Relaxed structures from a DFT study of the reaction MoOCl4 → MoOCl3* + Cl* (dissociative adsorption) on bare Co(0001)

They can include metastable forms and reference structures, such as a clean host or a free molecule. Learned potentials proposed many of the starting structures, and made any amorphous part.

A slab (Cl4Co64MoO, net moment 113.2 μB), relaxed in r2SCAN+rVV10 with the first 32 atoms held:
70
Lattice="9.8533 0 0 -4.9267 8.5332 0 0 0 25" pbc="T T F"
Co 0 1.422 6
Co 2.463 1.422 6
Co 4.927 1.422 6
Co 7.39 1.422 6
Co -1.232 3.555 6
Co 1.232 3.555 6
Co 3.695 3.555 6
Co 6.158 3.555 6
Co -2.463 5.689 6
Co 0 5.689 6
Co 2.463 5.689 6
Co 4.927 5.689 6
Co -3.695 7.822 6
Co -1.232 7.822 6
Co 1.232 7.822 6
Co 3.695 7.822 6
Co 1.232 0.711 8.001
Co 3.695 0.711 8.001
Co 6.158 0.711 8.001
Co 8.622 0.711 8.001
Co 0 2.844 8.001
Co 2.463 2.844 8.001
Co 4.927 2.844 8.001
Co 7.39 2.844 8.001
Co -1.232 4.978 8.001
Co 1.232 4.978 8.001
Co 3.695 4.978 8.001
Co 6.158 4.978 8.001
Co -2.463 7.111 8.001
Co 0 7.111 8.001
Co 2.463 7.111 8.001
Co 4.927 7.111 8.001
Co 4.911 1.416 10.044
Co 7.379 1.423 10.043
Co 6.157 3.563 10.047
Co -0.004 5.705 10.044
Co -3.685 7.834 10.045
Co 3.666 7.841 10.016
Co -0.013 1.427 10.089
Co 2.476 1.419 10.054
Co -1.226 3.56 10.052
Co 1.215 3.556 10.059
Co 3.679 3.568 10.065
Co -2.479 5.702 10.078
Co 2.487 5.706 10.092
Co 4.929 5.657 10.053
Co -1.24 7.821 10.113
Co 1.225 7.813 10.093
Co 4.928 2.817 11.941
Co -1.234 4.962 11.947
Co 4.906 7.114 11.857
Co 3.713 0.719 12.039
Co 6.143 0.729 11.954
Co 8.576 0.746 12.023
Co 1.251 0.764 11.989
Co 2.464 2.858 11.966
Co 7.388 2.853 11.951
Co 6.18 4.945 12.049
Co 1.24 4.997 11.952
Co 0.007 2.862 12.062
Co 3.702 4.936 12.081
Co -2.519 7.1 12.105
Co 0.014 7.073 12.051
Co 2.445 7.093 12.098
O 3.844 7.894 13.375
Cl -1.402 7.831 14.018
Cl 0.925 1.726 14.114
Cl 5.169 5.301 14.119
Mo -4.213 7.769 14.129
Cl -4.228 7.714 16.438

A slab (Cl4Co64MoO, net moment 113.7 μB), relaxed in r2SCAN+rVV10 with the first 32 atoms held:
70
Lattice="9.8533 0 0 -4.9267 8.5332 0 0 0 25" pbc="T T F"
Co 0 1.422 6
Co 2.463 1.422 6
Co 4.927 1.422 6
Co 7.39 1.422 6
Co -1.232 3.556 6
Co 1.232 3.556 6
Co 3.695 3.556 6
Co 6.158 3.556 6
Co -2.463 5.689 6
Co 0 5.689 6
Co 2.463 5.689 6
Co 4.927 5.689 6
Co -3.695 7.822 6
Co -1.232 7.822 6
Co 1.232 7.822 6
Co 3.695 7.822 6
Co 1.232 0.711 8.001
Co 3.695 0.711 8.001
Co 6.158 0.711 8.001
Co 8.622 0.711 8.001
Co 0 2.844 8.001
Co 2.463 2.844 8.001
Co 4.927 2.844 8.001
Co 7.39 2.844 8.001
Co -1.232 4.978 8.001
Co 1.232 4.978 8.001
Co 3.695 4.978 8.001
Co 6.158 4.978 8.001
Co -2.463 7.111 8.001
Co 0 7.111 8.001
Co 2.463 7.111 8.001
Co 4.927 7.111 8.001
Co -0.005 1.42 10.044
Co 1.235 3.555 10.05
Co -0.014 5.672 10.044
Co 2.456 5.709 10.05
Co 4.925 5.694 10.025
Co 2.431 1.444 10.06
Co 4.932 1.418 10.105
Co 7.376 1.417 10.073
Co 3.689 3.538 10.065
Co -1.248 3.568 10.054
Co 6.143 3.56 10.062
Co -2.457 5.698 10.095
Co -3.68 7.832 10.071
Co -1.241 7.832 10.066
Co 1.242 7.831 10.068
Co 3.681 7.821 10.057
Co 8.653 0.714 11.948
Co -0.028 2.864 11.945
Co 1.248 4.945 11.932
Co 3.693 4.972 11.94
Co 6.123 4.996 11.947
Co 0.02 7.067 11.948
Co 4.92 7.112 11.946
Co 1.188 0.688 12.043
Co 3.648 0.742 11.958
Co 4.945 2.874 12.049
Co 7.397 2.851 11.974
Co 6.18 0.754 12.149
Co 2.458 2.874 12.054
Co -1.217 4.994 12.076
Co -2.463 7.093 12.077
Co 2.497 7.086 12.073
O 1.181 7.67 13.433
Cl 2.312 1.428 14.008
Mo -0.419 8.474 14.125
Cl 5.759 2.098 14.186
Cl -1.717 6.327 14.175
Cl -0.617 8.53 16.425

A slab (Cl4Co64MoO, net moment 113.8 μB), relaxed in r2SCAN+rVV10 with the first 32 atoms held:
70
Lattice="9.8533 0 0 -4.9267 8.5332 0 0 0 25" pbc="T T F"
Co 0 1.422 6
Co 2.463 1.422 6
Co 4.927 1.422 6
Co 7.39 1.422 6
Co -1.232 3.555 6
Co 1.232 3.555 6
Co 3.695 3.555 6
Co 6.158 3.555 6
Co -2.463 5.689 6
Co 0 5.689 6
Co 2.463 5.689 6
Co 4.927 5.689 6
Co -3.695 7.822 6
Co -1.232 7.822 6
Co 1.232 7.822 6
Co 3.695 7.822 6
Co 1.232 0.711 8.001
Co 3.695 0.711 8.001
Co 6.158 0.711 8.001
Co 8.622 0.711 8.001
Co 0 2.844 8.001
Co 2.463 2.844 8.001
Co 4.927 2.844 8.001
Co 7.39 2.844 8.001
Co -1.232 4.978 8.001
Co 1.232 4.978 8.001
Co 3.695 4.978 8.001
Co 6.158 4.978 8.001
Co -2.463 7.111 8.001
Co 0 7.111 8.001
Co 2.463 7.111 8.001
Co 4.927 7.111 8.001
Co -0.031 1.446 10.031
Co 2.499 1.448 10.015
Co 7.373 1.425 10.038
Co 6.152 3.558 10.038
Co 4.915 5.682 10.039
Co -3.696 7.793 10.029
Co 4.912 1.415 10.061
Co 1.217 3.544 10.105
Co -1.225 3.567 10.093
Co 3.676 3.557 10.06
Co -2.454 5.697 10.092
Co -0.008 5.689 10.074
Co 2.447 5.702 10.082
Co -1.254 7.825 10.105
Co 1.23 7.81 10.082
Co 3.682 7.82 10.063
Co 1.269 0.736 11.796
Co 6.129 0.732 11.946
Co 3.696 4.948 11.947
Co 8.564 0.736 11.997
Co 7.373 2.849 11.966
Co 4.942 2.858 11.953
Co 1.278 4.947 12.034
Co -1.239 4.978 12.033
Co 6.151 4.967 11.965
Co 4.917 7.054 11.998
Co -0.006 7.17 12.033
Co 3.709 0.719 12.078
Co -0.041 2.811 12.098
Co 2.473 2.858 12.075
Co -2.515 7.099 12.091
Co 2.459 7.113 12.076
O 3.867 7.926 13.406
Mo 0.602 0.353 13.887
Cl 0.075 5.737 13.856
Cl 2.836 1.643 14.152
Cl -0.486 2.356 14.529
Cl -3.133 6.943 14.525

A slab (Cl4Co64MoO, net moment 115.8 μB), relaxed in r2SCAN+rVV10 with the first 32 atoms held:
70
Lattice="9.8533 0 0 -4.9267 8.5332 0 0 0 25" pbc="T T F"
Co 0 1.422 6
Co 2.463 1.422 6
Co 4.927 1.422 6
Co 7.39 1.422 6
Co -1.232 3.555 6
Co 1.232 3.555 6
Co 3.695 3.555 6
Co 6.158 3.555 6
Co -2.463 5.689 6
Co 0 5.689 6
Co 2.463 5.689 6
Co 4.927 5.689 6
Co -3.695 7.822 6
Co -1.232 7.822 6
Co 1.232 7.822 6
Co 3.695 7.822 6
Co 1.232 0.711 8.001
Co 3.695 0.711 8.001
Co 6.158 0.711 8.001
Co 8.622 0.711 8.001
Co 0 2.844 8.001
Co 2.463 2.844 8.001
Co 4.927 2.844 8.001
Co 7.39 2.844 8.001
Co -1.232 4.978 8.001
Co 1.232 4.978 8.001
Co 3.695 4.978 8.001
Co 6.158 4.978 8.001
Co -2.463 7.111 8.001
Co 0 7.111 8.001
Co 2.463 7.111 8.001
Co 4.927 7.111 8.001
Co 3.692 3.551 10.041
Co -2.498 5.698 10.045
Co 0.021 5.693 10.02
Co 1.234 7.828 10.047
Co 3.698 7.824 10.035
Co 0.012 1.424 10.065
Co 2.464 1.425 10.082
Co 4.917 1.414 10.052
Co 7.384 1.428 10.066
Co -1.245 3.536 10.053
Co 1.218 3.569 10.086
Co 6.177 3.572 10.09
Co 2.458 5.68 10.075
Co 4.937 5.676 10.077
Co -3.692 7.826 10.091
Co -1.24 7.815 10.084
Co 4.923 2.842 11.948
Co -1.231 5.021 11.884
Co 1.226 0.7 12.024
Co 3.699 0.713 12.043
Co 6.132 0.696 11.965
Co 8.631 0.704 11.973
Co -0.003 2.84 12.014
Co 2.478 2.872 11.972
Co 3.696 4.979 11.967
Co 0.027 7.088 11.96
Co 2.46 7.105 11.964
Co 4.888 7.106 11.961
Co 7.395 2.791 12.051
Co 1.209 4.996 12.094
Co 6.158 4.99 12.12
Co -2.438 7.123 12.076
Cl 2.433 0.098 13.895
Cl 0.877 3.656 14.082
Mo -1.545 4.637 14.165
Cl 7.656 2.265 14.371
Cl 5.952 5.095 14.448
O -0.953 5.928 15.052

A slab (Cl4Co64MoO, net moment 113.8 μB), relaxed in r2SCAN+rVV10 with the first 32 atoms held:
70
Lattice="9.8533 0 0 -4.9267 8.5332 0 0 0 25" pbc="T T F"
Co 0 1.422 6
Co 2.463 1.422 6
Co 4.927 1.422 6
Co 7.39 1.422 6
Co -1.232 3.556 6
Co 1.232 3.556 6
Co 3.695 3.556 6
Co 6.158 3.556 6
Co -2.463 5.689 6
Co 0 5.689 6
Co 2.463 5.689 6
Co 4.927 5.689 6
Co -3.695 7.822 6
Co -1.232 7.822 6
Co 1.232 7.822 6
Co 3.695 7.822 6
Co 1.232 0.711 8.001
Co 3.695 0.711 8.001
Co 6.158 0.711 8.001
Co 8.622 0.711 8.001
Co 0 2.844 8.001
Co 2.463 2.844 8.001
Co 4.927 2.844 8.001
Co 7.39 2.844 8.001
Co -1.232 4.978 8.001
Co 1.232 4.978 8.001
Co 3.695 4.978 8.001
Co 6.158 4.978 8.001
Co -2.463 7.111 8.001
Co 0 7.111 8.001
Co 2.463 7.111 8.001
Co 4.927 7.111 8.001
Co -0.02 1.411 10.038
Co 4.924 1.422 10.034
Co 1.234 3.519 10.027
Co -0.036 5.715 10.031
Co 2.499 5.724 10.011
Co 2.467 1.432 10.072
Co 7.376 1.439 10.068
Co -1.242 3.556 10.064
Co 3.671 3.565 10.081
Co 6.167 3.56 10.081
Co -2.491 5.689 10.078
Co 4.918 5.682 10.096
Co -3.702 7.824 10.056
Co -1.232 7.813 10.078
Co 1.222 7.805 10.099
Co 3.686 7.819 10.066
Co 1.267 4.994 11.777
Co 1.218 0.737 11.944
Co 8.598 0.68 11.948
Co 3.714 0.709 11.953
Co 6.158 0.706 11.973
Co -0.018 2.796 11.998
Co 4.918 2.852 11.956
Co -1.249 4.996 12.009
Co 6.113 4.98 12.036
Co -2.476 7.131 12.004
Co 4.944 7.138 12.021
Co 2.44 2.811 12.125
Co 7.367 2.838 12.093
Co 3.667 4.958 12.052
Co -0.019 7.106 12.135
Co 2.478 7.116 12.077
O -1.022 3.673 13.422
Mo 0.663 4.614 13.888
Cl -3.667 6.408 13.874
Cl 2.868 5.861 14.165
Cl 1.856 2.634 14.487
Cl -0.302 6.679 14.543
